Relaxed structures: P21/m HfSe3(001) on F-43m BAs(110)

3 cells of HfSe3(001) on 4 of BAs(110), with [1-10] along [1-10]; the film is strained by +4.8% and +2.7% in the plane and −1.7% along its normal. The learned potential PET-MAD placed the film on the substrate, for up to three pairs of terminations. DFT then relaxed up to 6 Å on each side of the interface, with the rest of the substrate held and the rest of the film rigid, and the same atoms of each slab alone.

The interface (56 As, 56 B, 18 Hf and 54 Se atoms), relaxed in r2SCAN+rVV10:
184
Lattice="6.7606 0 0 0 9.5609 0 0 0 64" pbc="T T F"
As 3.377 1.116 7.763
As 6.757 1.116 7.763
As 3.377 5.897 7.763
As 6.757 5.897 7.763
B 1.687 2.119 8.289
B 5.068 2.119 8.289
B 1.687 6.899 8.289
B 5.068 6.899 8.289
As 1.69 3.611 9.604
As 5.07 3.611 9.604
B 3.379 4.776 9.588
B 6.76 4.776 9.588
As 1.69 8.392 9.604
As 5.07 8.392 9.604
B 3.379 9.556 9.588
B 6.76 9.556 9.588
As 0.003 1.188 11.29
As 3.383 1.188 11.29
B 1.693 2.383 11.307
B 5.073 2.383 11.307
As 0.003 5.969 11.29
As 3.383 5.969 11.29
B 1.693 7.164 11.307
B 5.073 7.164 11.307
B 0 0 12.982
B 3.38 0 12.982
As 1.69 3.585 12.982
As 5.07 3.585 12.982
B 0 4.78 12.982
B 3.38 4.78 12.982
As 1.69 8.366 12.982
As 5.07 8.366 12.982
As 0 1.195 14.672
As 3.38 1.195 14.672
B 1.69 2.39 14.672
B 5.07 2.39 14.672
As 0 5.976 14.672
As 3.38 5.976 14.672
B 1.69 7.171 14.672
B 5.07 7.171 14.672
B 0 0 16.362
B 3.38 0 16.362
As 1.69 3.585 16.362
As 5.07 3.585 16.362
B 0 4.78 16.362
B 3.38 4.78 16.362
As 1.69 8.366 16.362
As 5.07 8.366 16.362
As 0 1.195 18.052
As 3.38 1.195 18.052
B 1.69 2.39 18.052
B 5.07 2.39 18.052
As 0 5.976 18.052
As 3.38 5.976 18.052
B 1.69 7.171 18.052
B 5.07 7.171 18.052
B 0 0 19.743
B 3.38 0 19.743
As 1.69 3.585 19.743
As 5.07 3.585 19.743
B 0 4.78 19.743
B 3.38 4.78 19.743
As 1.69 8.366 19.743
As 5.07 8.366 19.743
As 0 1.195 21.433
As 3.38 1.195 21.433
B 1.69 2.39 21.433
B 5.07 2.39 21.433
As 0 5.976 21.433
As 3.38 5.976 21.433
B 1.69 7.171 21.433
B 5.07 7.171 21.433
B 0 0 23.123
B 3.38 0 23.123
As 1.69 3.585 23.123
As 5.07 3.585 23.123
B 0 4.78 23.123
B 3.38 4.78 23.123
As 1.69 8.366 23.123
As 5.07 8.366 23.123
As 0 1.195 24.813
As 3.38 1.195 24.813
B 1.69 2.39 24.813
B 5.07 2.39 24.813
As 0 5.976 24.813
As 3.38 5.976 24.813
B 1.69 7.171 24.813
B 5.07 7.171 24.813
B 3.377 0.005 26.528
As 1.698 3.587 26.505
As 5.064 3.579 26.506
B 3.389 4.785 26.501
B 6.756 4.761 26.489
As 1.688 8.369 26.484
As 5.072 8.377 26.503
B 0 9.559 26.485
As 0.014 1.207 28.15
B 1.679 7.165 28.126
B 1.673 2.39 28.186
B 5.065 2.359 28.209
As 0.022 5.962 28.154
As 3.372 6.006 28.171
B 5.095 7.147 28.191
As 3.352 1.196 28.253
B 0.14 0.003 29.787
As 5.062 3.691 29.787
B 0.038 4.784 29.847
B 3.331 4.77 29.792
As 5.114 8.495 29.764
As 1.72 3.516 29.913
As 1.674 8.191 29.88
B 3.289 9.453 29.886
Se 0.324 1.072 31.56
Se 0.021 5.921 31.573
Se 2.976 5.505 31.652
Se 3.129 0.259 31.946
Se 4.907 2.997 32.079
Se 5.141 7.944 32.111
Hf 2.339 2.776 32.622
Hf 4.938 5.413 33.381
Hf 0.738 8.721 33.371
Se 0.491 3.937 34.241
Se 2.798 7.08 34.299
Se 5.276 0.589 34.36
Se 1.785 0.847 35.047
Se 3.782 3.745 35.051
Se 6.254 7.033 35.169
Hf 6.261 2.25 36.159
Hf 1.754 5.437 36.159
Hf 4.007 8.624 36.159
Se 6.129 0.044 37.738
Se 4.142 1.276 37.746
Se 1.622 3.231 37.738
Se 6.395 4.463 37.746
Se 3.876 6.418 37.738
Se 1.888 7.65 37.746
Se 1.714 0.776 40.953
Se 6.484 2.004 40.975
Se 3.967 3.963 40.953
Se 1.977 5.191 40.975
Se 6.221 7.15 40.953
Se 4.231 8.378 40.975
Hf 1.846 2.978 42.55
Hf 4.099 6.165 42.55
Hf 6.353 9.352 42.55
Se 4.103 1.388 43.502
Se 6.357 4.575 43.502
Se 1.85 7.762 43.502
Se 0.723 1.383 44.463
Se 2.976 4.571 44.463
Se 5.23 7.757 44.463
Hf 5.229 2.98 45.417
Hf 0.722 6.167 45.417
Hf 2.975 9.354 45.417
Se 5.098 0.774 46.996
Se 3.11 2.005 47.004
Se 0.591 3.961 46.996
Se 5.363 5.192 47.004
Se 2.844 7.148 46.996
Se 0.856 8.379 47.004
Se 0.682 1.506 50.21
Se 5.452 2.734 50.233
Se 2.935 4.693 50.21
Se 0.945 5.921 50.233
Se 5.189 7.88 50.21
Se 3.199 9.108 50.233
Hf 5.321 0.521 51.807
Hf 0.814 3.708 51.807
Hf 3.067 6.895 51.807
Se 3.069 2.116 52.764
Se 5.323 5.303 52.764
Se 0.816 8.49 52.764
Se 6.452 2.112 53.72
Se 1.945 5.299 53.72
Se 4.198 8.486 53.72
Hf 1.935 0.525 54.687
Hf 4.189 3.712 54.687
Hf 6.442 6.899 54.687
Se 2.107 2.809 56.249
Se 4.361 5.996 56.249
Se 6.614 9.183 56.249
Se 4.016 1.443 56.26
Se 6.27 4.63 56.26
Se 1.763 7.817 56.26

The strained slab of P21/m HfSe3(001) alone (18 Hf and 54 Se atoms), relaxed in r2SCAN+rVV10:
72
Lattice="6.7606 0 0 0 9.5609 0 0 0 38.4" pbc="T T F"
Se 0.806 1.295 6.938
Se 4.969 3.105 6.934
Se 3.06 4.481 6.938
Se 0.462 6.292 6.934
Se 5.314 7.668 6.938
Se 2.716 9.479 6.934
Hf 2.889 2.199 8.504
Hf 5.143 5.385 8.504
Hf 0.636 8.572 8.504
Se 5.143 0.605 9.462
Se 0.636 3.792 9.462
Se 2.89 6.979 9.462
Se 1.764 0.604 10.423
Se 4.018 3.791 10.423
Se 6.271 6.978 10.423
Hf 6.271 2.196 11.376
Hf 1.764 5.383 11.376
Hf 4.018 8.57 11.376
Se 4.152 1.221 12.963
Se 1.633 3.177 12.955
Se 6.406 4.408 12.963
Se 3.886 6.364 12.955
Se 1.899 7.595 12.963
Se 6.14 9.55 12.955
Se 1.724 0.722 16.17
Se 6.495 1.95 16.192
Se 3.978 3.909 16.17
Se 1.988 5.136 16.192
Se 6.231 7.096 16.17
Se 4.241 8.323 16.192
Hf 1.856 2.924 17.767
Hf 4.11 6.111 17.767
Hf 6.363 9.298 17.767
Se 4.114 1.333 18.718
Se 6.367 4.52 18.718
Se 1.86 7.707 18.718
Se 0.733 1.329 19.68
Se 2.987 4.516 19.68
Se 5.24 7.703 19.68
Hf 5.239 2.925 20.634
Hf 0.732 6.112 20.634
Hf 2.986 9.299 20.634
Se 5.108 0.719 22.213
Se 3.12 1.951 22.221
Se 0.601 3.906 22.213
Se 5.374 5.138 22.221
Se 2.854 7.093 22.213
Se 0.867 8.325 22.221
Se 0.692 1.452 25.427
Se 5.463 2.679 25.45
Se 2.946 4.638 25.427
Se 0.956 5.866 25.45
Se 5.199 7.825 25.427
Se 3.209 9.053 25.45
Hf 5.331 0.466 27.024
Hf 0.824 3.653 27.024
Hf 3.078 6.84 27.024
Se 3.08 2.061 27.981
Se 5.333 5.248 27.981
Se 0.826 8.435 27.981
Se 6.462 2.057 28.937
Se 1.955 5.244 28.937
Se 4.209 8.431 28.937
Hf 1.946 0.471 29.904
Hf 4.199 3.658 29.904
Hf 6.453 6.845 29.904
Se 4.027 1.389 31.477
Se 2.118 2.755 31.466
Se 6.28 4.576 31.477
Se 4.371 5.942 31.466
Se 1.773 7.763 31.477
Se 6.625 9.129 31.466
